Relaxed crystal structures

Mn7O12 (C2/m), relaxed in r2SCAN:
{"group": "C2/m", "cell": {"a": 10.046, "b": 8.531, "c": 4.904, "beta": 79.76}, "sites": [["Mn", "4g", 0, 0.1627, 0], ["Mn", "2b", 0, 0.5, 0], ["Mn", "4h", 0, 0.3246, 0.5], ["Mn", "4i", 0.1935, 0, 0.4266], ["O", "8j", 0.1038, 0.1806, 0.6388], ["O", "4i", 0.1013, 0.5, 0.632], ["O", "8j", 0.0974, 0.3342, 0.1332], ["O", "4i", 0.106, 0, 0.0952]]}

Mn5O8 (C2/m), relaxed in r2SCAN:
{"group": "C2/m", "cell": {"a": 11.556, "b": 5.694, "c": 4.846, "beta": 57.11}, "sites": [["Mn", "2c", 0, 0, 0.5], ["Mn", "4g", 0, 0.26, 0], ["Mn", "4i", 0.2183, 0.5, 0.2209], ["O", "8j", 0.1109, 0.2265, 0.1746], ["O", "4i", 0.1038, 0, 0.7014], ["O", "4i", 0.1058, 0.5, 0.7198]]}

CaMn3O6 (R3), relaxed in r2SCAN:
{"group": "R3", "cell": {"a": 5.075, "c": 14.324}, "sites": [["Ca", "3a", 0, 0, 0.358], ["Mn", "3a", 0, 0, 0.6253], ["Mn", "3a", 0, 0, 0.1492], ["Mn", "3a", 0, 0, 0.829], ["O", "9b", 0.3213, 0.0152, 0.2278], ["O", "9b", 0.6807, 0.9285, 0.7449]]}

Ca3Mn5O12 (R3), relaxed in r2SCAN:
{"group": "R3", "cell": {"a": 5.245, "c": 25.445}, "sites": [["Mn", "3a", 0, 0, 0.141], ["Ca", "3a", 0, 0, 0.3836], ["Ca", "3a", 0, 0, 0.6337], ["Ca", "3a", 0, 0, 0.8842], ["Mn", "3a", 0, 0, 0.0092], ["Mn", "3a", 0, 0, 0.2583], ["Mn", "3a", 0, 0, 0.5072], ["Mn", "3a", 0, 0, 0.7577], ["O", "9b", 0.4002, 0.0002, 0.1321], ["O", "9b", 0.564, -0.0061, 0.3813], ["O", "9b", 0.4373, -0.0007, 0.6321], ["O", "9b", 0.5655, 0, 0.8817]]}

Mn5O8 (R-3m), relaxed in r2SCAN:
{"group": "R-3m", "cell": {"a": 5.658, "c": 14.565}, "sites": [["Mn", "9e", 0.5, 0, 0], ["Mn", "6c", 0, 0, 0.1464], ["O", "6c", 0, 0, 0.4004], ["O", "18h", 0.82, 0.18, 0.0728]]}

Mn3O5 (P-1), relaxed in r2SCAN:
{"group": "P-1", "cell": {"a": 4.879, "b": 7.506, "c": 5.702, "alpha": 103.26, "beta": 112.37, "gamma": 109.27}, "sites": [["Mn", "2i", 0.1942, 0.3912, -0.0117], ["Mn", "2i", 0.6058, 0.1969, 0.01], ["Mn", "2i", 0.2601, 0.1407, 0.4226], ["O", "2i", 0.4928, 0.0635, 0.2202], ["O", "2i", 0.057, 0.2764, 0.2023], ["O", "2i", 0.8447, 0.8498, 0.2344], ["O", "2i", 0.6424, 0.4564, 0.2003], ["O", "2i", 0.2644, 0.6627, 0.2065]]}
